Relaxed structures from a DFT study of Zn on W's site at the 1/2⟨111⟩ edge dislocation in W (Im-3m)

They can include metastable forms and reference structures, such as a clean host or a free molecule. Learned potentials proposed many of the starting structures, and made any amorphous part.

The defect in the dipole's cell (W608Zn), relaxed in PBEsol with the first 428 atoms held:
609
Lattice="39.8148 0 0 0.4843 31.2347 -2.5757 0 0 7.7272" pbc="T T T"
W 19.298 15.622 -1.289
W 0.711 15.689 -1.291
W 3.355 15.82 -1.294
W 16.659 15.759 -1.286
W 6.01 15.929 -1.294
W 14.012 15.882 -1.284
W 8.679 15.984 -1.291
W 11.351 15.967 -1.287
W 0.592 20.234 -1.29
W 3.272 20.339 -1.292
W 16.762 20.297 -1.286
W 5.967 20.417 -1.292
W 11.377 20.444 -1.288
W 14.076 20.389 -1.286
W 8.672 20.455 -1.29
W 0.388 24.712 -1.285
W 3.152 24.807 -1.289
W 16.925 24.777 -1.291
W 5.909 24.88 -1.291
W 8.663 24.918 -1.29
W 11.415 24.911 -1.289
W 14.168 24.861 -1.289
W 19.92 29.047 -1.291
W 40.011 29.091 -1.287
W 3.028 29.21 -1.289
W 17.08 29.177 -1.29
W 5.849 29.31 -1.29
W 14.257 29.289 -1.29
W 8.653 29.368 -1.291
W 11.45 29.361 -1.29
W 5.374 9.097 -0.057
W 7.901 9.272 -0.063
W 0.574 0.068 -0.001
W 17.627 0.074 -0.002
W 3.426 0.197 -0.001
W 14.772 0.211 -0.003
W 6.273 0.311 -0.003
W 11.928 0.324 0
W 9.102 0.365 -0.002
W 26.237 4.12 -0.001
W 29.012 4.095 0
W 31.789 4.123 0.001
W 23.455 4.192 0
W 34.573 4.195 0
W 20.657 4.295 0.002
W 37.372 4.295 -0.003
W 0.37 4.408 -0.006
W 17.84 4.415 0.005
W 3.21 4.536 -0.01
W 14.991 4.553 0.006
W 6.105 4.687 -0.01
W 12.079 4.715 -0.001
W 9.093 4.819 0
W 23.569 8.638 -0.002
W 26.292 8.576 -0.002
W 29.019 8.553 -0.001
W 31.748 8.574 0.001
W 34.474 8.634 0.002
W 20.855 8.729 0.001
W 37.193 8.722 -0.002
W 18.154 8.838 0.008
W 39.901 8.827 -0.008
W 2.76 8.949 -0.023
W 15.489 8.968 0.026
W 10.375 9.293 0.041
W 37.052 13.234 0.002
W 21.007 13.252 -0.003
W 18.364 13.384 -0.001
W 39.701 13.363 0
W 2.523 13.502 -0.004
W 15.731 13.528 0.002
W 5.157 13.643 -0.005
W 7.801 13.742 -0.004
W 13.098 13.666 0.002
W 10.452 13.753 0
W 18.472 17.949 0.001
W 39.592 17.923 -0.003
W 2.43 18.047 -0.005
W 5.097 18.148 -0.005
W 15.82 18.071 0.002
W 7.779 18.21 -0.003
W 10.468 18.217 0
W 13.151 18.166 0.002
W 2.308 22.552 -0.002
W 5.031 22.632 -0.004
W 15.933 22.578 -0.001
W 7.758 22.681 -0.003
W 10.486 22.687 -0.001
W 13.212 22.651 0
W 18.875 26.91 -0.005
W 39.164 26.873 0.003
W 2.158 26.983 0
W 16.072 27.02 -0.002
W 4.952 27.076 -0.002
W 7.733 27.134 -0.003
W 10.508 27.145 -0.002
W 13.285 27.104 -0.001
W 21.919 31.124 0
W 36.119 31.087 -0.002
W 38.972 31.217 -0.001
W 12.895 9.13 0.063
W 7.845 6.914 1.249
W 25.276 1.925 1.288
W 28.078 1.872 1.288
W 30.875 1.887 1.288
W 22.458 2.027 1.288
W 33.685 1.962 1.288
W 36.509 2.071 1.286
W 19.623 2.152 1.289
W 39.346 2.193 1.285
W 2.385 2.325 1.284
W 16.77 2.29 1.288
W 13.895 2.44 1.286
W 5.261 2.468 1.286
W 8.141 2.579 1.282
W 11.014 2.568 1.288
W 28.098 6.325 1.287
W 30.85 6.332 1.288
W 22.591 6.436 1.289
W 25.346 6.362 1.287
W 33.605 6.383 1.288
W 19.829 6.534 1.292
W 36.365 6.465 1.286
W 17.058 6.646 1.3
W 39.13 6.564 1.281
W 2.091 6.674 1.271
W 4.908 6.789 1.259
W 14.248 6.765 1.31
W 11.331 6.902 1.325
W 25.418 10.831 1.284
W 28.12 10.79 1.286
W 30.826 10.796 1.288
W 33.528 10.847 1.29
W 22.728 10.913 1.284
W 36.219 10.936 1.29
W 20.054 11.022 1.287
W 38.894 11.047 1.287
W 17.401 11.149 1.293
W 1.731 11.175 1.279
W 4.355 11.326 1.27
W 14.775 11.3 1.302
W 6.958 11.479 1.267
W 9.565 11.543 1.288
W 12.173 11.461 1.306
W 38.766 15.598 1.287
W 1.592 15.734 1.284
W 17.539 15.714 1.289
W 14.896 15.844 1.292
W 4.239 15.86 1.281
W 12.24 15.945 1.29
W 6.899 15.955 1.283
W 9.57 15.986 1.287
W 1.483 20.271 1.284
W 17.653 20.261 1.288
W 4.169 20.369 1.283
W 6.868 20.435 1.285
W 12.278 20.431 1.289
W 14.973 20.361 1.29
W 9.574 20.457 1.287
W 1.309 24.746 1.289
W 17.845 24.745 1.283
W 4.072 24.835 1.286
W 15.086 24.836 1.286
W 6.828 24.898 1.285
W 9.58 24.921 1.286
W 12.332 24.899 1.287
W 38.115 29.006 1.289
W 1.141 29.131 1.288
W 18.025 29.135 1.285
W 3.97 29.246 1.286
W 6.786 29.336 1.285
W 12.383 29.343 1.285
W 15.196 29.255 1.286
W 9.586 29.374 1.285
W 3.644 8.994 2.544
W 6.228 9.16 2.504
W 8.746 9.3 2.54
W 18.579 0.028 2.575
W 1.525 0.112 2.575
W 4.377 0.238 2.574
W 15.724 0.166 2.573
W 7.218 0.338 2.571
W 12.874 0.291 2.574
W 10.042 0.362 2.574
W 27.163 4.106 2.575
W 29.937 4.099 2.576
W 32.716 4.143 2.576
W 24.384 4.164 2.575
W 35.505 4.226 2.575
W 21.591 4.258 2.577
W 38.308 4.331 2.572
W 1.313 4.449 2.568
W 18.781 4.373 2.579
W 15.946 4.505 2.583
W 4.167 4.583 2.566
W 7.089 4.737 2.574
W 13.058 4.661 2.581
W 10.076 4.81 2.566
W 24.476 8.614 2.573
W 27.2 8.563 2.574
W 29.928 8.555 2.576
W 32.656 8.59 2.577
W 21.758 8.696 2.575
W 35.381 8.661 2.577
W 19.052 8.8 2.581
W 38.098 8.755 2.572
W 0.982 8.865 2.564
W 16.375 8.921 2.593
W 13.754 9.07 2.625
W 11.222 9.255 2.642
W 21.891 13.211 2.572
W 19.244 13.339 2.574
W 37.936 13.276 2.577
W 0.766 13.408 2.574
W 16.608 13.479 2.577
W 3.401 13.55 2.571
W 13.976 13.623 2.578
W 6.037 13.683 2.571
W 11.336 13.732 2.577
W 8.685 13.758 2.573
W 0.66 17.966 2.572
W 16.705 18.033 2.577
W 3.317 18.084 2.57
W 14.043 18.138 2.578
W 5.99 18.174 2.571
W 8.675 18.219 2.573
W 11.364 18.205 2.576
W 0.498 22.487 2.577
W 16.838 22.548 2.574
W 3.215 22.581 2.572
W 14.12 22.63 2.576
W 5.939 22.653 2.572
W 8.667 22.688 2.573
W 11.395 22.68 2.575
W 40.102 26.911 2.577
W 3.09 27.016 2.574
W 17.005 26.986 2.572
W 5.88 27.1 2.573
W 8.658 27.144 2.573
W 11.433 27.137 2.574
W 14.212 27.08 2.574
W 22.871 31.078 2.576
W 37.07 31.13 2.574
W 20.015 31.216 2.575
W 3.022 6.712 3.841
W 5.87 6.835 3.829
W 5.223 11.382 3.842
W 7.826 11.514 3.846
W 26.212 1.9 3.864
W 29.01 1.869 3.864
W 31.81 1.906 3.864
W 23.399 1.989 3.863
W 34.625 1.996 3.863
W 20.57 2.109 3.864
W 37.454 2.111 3.861
W 0.48 2.236 3.86
W 17.724 2.243 3.864
W 3.342 2.372 3.86
W 14.856 2.39 3.862
W 6.223 2.512 3.862
W 11.973 2.532 3.86
W 9.099 2.584 3.859
W 26.263 6.345 3.862
W 29.015 6.322 3.863
W 31.768 6.345 3.864
W 23.51 6.408 3.863
W 34.524 6.407 3.863
W 20.75 6.499 3.866
W 37.286 6.497 3.86
W 0.238 6.599 3.854
W 17.984 6.607 3.872
W 15.193 6.724 3.884
W 8.96 6.919 3.85
W 12.319 6.864 3.899
W 26.318 10.813 3.861
W 29.022 10.786 3.862
W 31.728 10.808 3.864
W 23.624 10.882 3.859
W 34.427 10.874 3.866
W 20.943 10.983 3.861
W 37.113 10.971 3.865
W 18.283 11.105 3.866
W 39.78 11.088 3.86
W 2.609 11.222 3.852
W 15.648 11.246 3.874
W 13.041 11.413 3.883
W 10.437 11.53 3.874
W 39.646 15.643 3.862
W 18.419 15.668 3.863
W 2.473 15.778 3.858
W 15.778 15.802 3.867
W 5.124 15.897 3.857
W 13.127 15.916 3.867
W 7.788 15.974 3.86
W 10.46 15.981 3.864
W 2.377 20.306 3.859
W 15.868 20.331 3.865
W 5.068 20.395 3.859
W 7.77 20.447 3.861
W 13.178 20.412 3.865
W 10.476 20.453 3.863
W 2.231 24.778 3.863
W 16.005 24.808 3.861
W 4.99 24.859 3.861
W 7.746 24.911 3.861
W 10.498 24.919 3.862
W 13.25 24.882 3.862
W 39.063 29.049 3.864
W 18.971 29.092 3.86
W 2.086 29.171 3.863
W 16.137 29.217 3.861
W 4.91 29.28 3.861
W 13.319 29.319 3.861
W 7.72 29.356 3.861
W 10.518 29.371 3.861
W 16.676 0.12 5.149
W 5.325 0.277 5.149
W 13.822 0.253 5.149
W 8.161 0.356 5.148
W 36.438 4.259 5.149
W 39.246 4.369 5.146
W 2.259 4.491 5.142
W 5.133 4.634 5.141
W 11.078 4.768 5.137
W 25.384 8.593 5.149
W 39.001 8.79 5.146
W 1.873 8.905 5.135
W 4.513 9.043 5.108
W 7.064 9.223 5.073
W 20.125 13.295 5.148
W 1.645 13.455 5.149
W 4.278 13.598 5.146
W 6.918 13.717 5.147
W 1.544 18.008 5.147
W 4.206 18.118 5.146
W 6.884 18.195 5.147
W 17.742 22.515 5.148
W 4.122 22.608 5.147
W 6.848 22.669 5.148
W 17.939 26.949 5.147
W 6.806 27.119 5.148
W 9.583 27.148 5.149
W 15.141 27.052 5.149
W 39.438 0.025 5.15
W 2.475 0.155 5.151
W 10.984 0.347 5.151
W 25.311 4.14 5.151
W 28.088 4.098 5.151
W 30.863 4.108 5.152
W 22.524 4.224 5.152
W 33.644 4.167 5.151
W 19.72 4.334 5.154
W 16.896 4.459 5.158
W 14.028 4.606 5.156
W 8.095 4.783 5.159
W 28.11 8.556 5.15
W 30.838 8.562 5.152
W 33.565 8.611 5.153
W 22.663 8.666 5.15
W 36.287 8.69 5.151
W 19.952 8.763 5.154
W 17.263 8.878 5.163
W 14.616 9.017 5.187
W 12.057 9.2 5.225
W 9.556 9.3 5.156
W 36.167 13.195 5.154
W 38.819 13.319 5.152
W 17.486 13.431 5.151
W 14.854 13.577 5.154
W 12.218 13.703 5.154
W 9.568 13.762 5.15
W 17.589 17.992 5.153
W 14.932 18.106 5.154
W 9.572 18.221 5.15
W 12.259 18.189 5.153
W 1.403 22.52 5.151
W 15.027 22.606 5.151
W 9.577 22.69 5.15
W 12.304 22.668 5.151
W 1.223 26.947 5.152
W 4.022 27.047 5.15
W 12.358 27.123 5.15
W 35.168 31.045 5.15
W 20.968 31.17 5.151
W 38.021 31.173 5.15
W 27.145 1.883 6.44
W 29.943 1.875 6.44
W 32.746 1.932 6.439
W 24.338 1.955 6.439
W 35.567 2.032 6.438
W 21.515 2.067 6.44
W 18.675 2.197 6.44
W 38.399 2.151 6.436
W 1.431 2.28 6.436
W 15.814 2.339 6.439
W 4.301 2.42 6.437
W 12.933 2.49 6.436
W 7.182 2.55 6.436
W 10.057 2.582 6.439
W 27.181 6.332 6.438
W 29.933 6.325 6.439
W 24.428 6.383 6.439
W 32.686 6.362 6.44
W 35.444 6.435 6.438
W 21.671 6.467 6.441
W 38.208 6.53 6.435
W 1.163 6.636 6.426
W 18.907 6.569 6.446
W 3.961 6.749 6.413
W 6.849 6.882 6.393
W 27.219 10.799 6.437
W 29.924 10.788 6.439
W 32.629 10.825 6.441
W 21.835 10.947 6.436
W 24.52 10.855 6.435
W 35.324 10.903 6.442
W 38.005 11.008 6.439
W 0.849 11.131 6.433
W 19.167 11.063 6.44
W 16.523 11.196 6.447
W 3.483 11.273 6.424
W 6.089 11.435 6.417
W 8.694 11.537 6.429
W 16.128 6.685 6.456
W 13.293 6.811 6.466
W 10.273 6.922 6.451
W 13.906 11.357 6.457
W 11.304 11.501 6.455
W 29.904 19.704 -1.28
W 27.31 19.758 -1.291
W 32.501 19.816 -1.261
W 24.696 19.89 -1.309
W 35.106 19.975 -1.273
W 22.079 20.052 -1.298
W 37.745 20.113 -1.283
W 19.431 20.182 -1.291
W 28.368 24.255 -1.289
W 25.311 24.435 -1.324
W 34.633 24.493 -1.262
W 22.474 24.559 -1.306
W 37.432 24.606 -1.276
W 19.691 24.675 -1.297
W 28.54 28.651 -1.291
W 31.409 28.686 -1.284
W 25.666 28.751 -1.289
W 34.292 28.822 -1.287
W 22.784 28.903 -1.289
W 37.163 28.962 -1.286
W 31.76 24.36 -1.242
W 26.565 22.068 -0.096
W 29.024 13.023 -0.001
W 31.712 13.05 0.002
W 23.665 13.139 -0.004
W 26.338 13.057 -0.003
W 34.389 13.126 0.003
W 26.378 17.539 -0.006
W 29.027 17.479 -0.001
W 31.679 17.526 0.005
W 34.315 17.65 0.005
W 23.745 17.671 -0.006
W 21.113 17.815 -0.002
W 36.949 17.79 0.002
Zn 29.033 21.913 -0.012
W 23.998 22.229 -0.039
W 34.062 22.203 0.042
W 36.715 22.338 0.016
W 21.34 22.367 -0.015
W 18.648 22.48 -0.006
W 39.407 22.451 0.005
W 30.5 26.444 -0.004
W 27.525 26.458 0.004
W 24.576 26.636 -0.008
W 33.458 26.608 0.01
W 21.703 26.784 -0.009
W 36.334 26.75 0.008
W 27.612 30.893 -0.002
W 30.433 30.884 0.002
W 24.775 30.988 -0.001
W 33.268 30.963 0.001
W 31.501 22.046 0.1
W 26.273 24.377 1.247
W 25.471 15.331 1.283
W 28.136 15.264 1.286
W 30.808 15.271 1.291
W 33.472 15.349 1.293
W 22.819 15.444 1.283
W 36.122 15.467 1.29
W 20.179 15.577 1.286
W 28.156 19.711 1.28
W 30.751 19.744 1.291
W 25.559 19.837 1.261
W 33.365 19.867 1.309
W 22.954 20.002 1.273
W 35.981 20.025 1.298
W 20.315 20.14 1.283
W 38.629 20.154 1.29
W 29.62 24.255 1.287
W 32.719 24.412 1.328
W 23.407 24.519 1.263
W 35.567 24.53 1.308
W 20.614 24.638 1.276
W 38.355 24.643 1.297
W 29.496 28.648 1.291
W 26.628 28.703 1.286
W 32.37 28.728 1.289
W 23.743 28.853 1.287
W 35.252 28.87 1.289
W 20.872 29 1.285
W 27.387 21.984 2.467
W 24.853 22.175 2.525
W 27.232 13.039 2.573
W 29.92 13.026 2.576
W 24.553 13.105 2.571
W 32.606 13.07 2.578
W 35.278 13.159 2.579
W 27.261 17.512 2.572
W 29.914 17.488 2.578
W 24.623 17.626 2.569
W 32.553 17.569 2.579
W 35.192 17.695 2.58
W 21.99 17.767 2.572
W 37.828 17.835 2.576
W 19.354 17.905 2.576
W 29.85 21.945 2.608
W 22.228 22.324 2.553
W 34.944 22.251 2.605
W 19.547 22.444 2.569
W 37.61 22.378 2.587
W 28.52 26.414 2.574
W 31.488 26.492 2.576
W 25.545 26.581 2.57
W 22.654 26.739 2.566
W 34.424 26.659 2.585
W 37.281 26.793 2.582
W 19.816 26.87 2.57
W 28.552 30.878 2.576
W 31.375 30.902 2.578
W 25.723 30.95 2.574
W 34.217 31.003 2.576
W 32.358 22.083 2.655
W 26.424 19.787 3.842
W 23.825 19.946 3.846
W 27.285 24.33 3.826
W 24.357 24.477 3.836
W 21.543 24.599 3.848
W 26.355 15.299 3.859
W 29.026 15.259 3.863
W 31.699 15.289 3.866
W 23.701 15.402 3.858
W 34.357 15.385 3.868
W 21.058 15.531 3.861
W 37.004 15.51 3.865
W 29.03 19.698 3.862
W 31.635 19.771 3.885
W 34.235 19.92 3.882
W 21.199 20.097 3.856
W 36.861 20.069 3.871
W 18.544 20.222 3.863
W 39.516 20.195 3.863
W 30.733 24.317 3.904
W 33.679 24.453 3.894
W 36.501 24.568 3.88
W 18.768 24.71 3.857
W 39.279 24.678 3.869
W 27.587 28.669 3.86
W 30.45 28.658 3.868
W 24.707 28.799 3.864
W 33.329 28.772 3.863
W 36.208 28.917 3.865
W 21.827 28.953 3.861
W 28.129 13.028 5.149
W 25.445 13.079 5.147
W 22.777 13.174 5.147
W 28.142 17.493 5.148
W 25.505 17.585 5.147
W 22.868 17.718 5.146
W 28.215 21.947 5.105
W 25.706 22.11 5.078
W 23.113 22.278 5.125
W 20.445 22.407 5.14
W 23.61 26.689 5.142
W 20.757 26.828 5.144
W 26.669 30.917 5.149
W 30.817 13.034 5.152
W 33.499 13.094 5.155
W 30.795 17.503 5.154
W 33.435 17.607 5.157
W 36.07 17.743 5.155
W 20.234 17.861 5.151
W 38.709 17.88 5.15
W 33.207 22.149 5.207
W 35.827 22.295 5.176
W 38.508 22.415 5.158
W 29.508 26.408 5.156
W 26.539 26.511 5.151
W 32.486 26.557 5.157
W 35.383 26.707 5.161
W 38.224 26.833 5.156
W 29.494 30.874 5.152
W 32.321 30.93 5.154
W 23.824 31.031 5.151
W 30.677 21.97 5.26
W 27.246 15.277 6.435
W 29.917 15.261 6.44
W 32.584 15.318 6.442
W 24.584 15.364 6.434
W 35.24 15.425 6.442
W 21.938 15.487 6.435
W 37.884 15.554 6.44
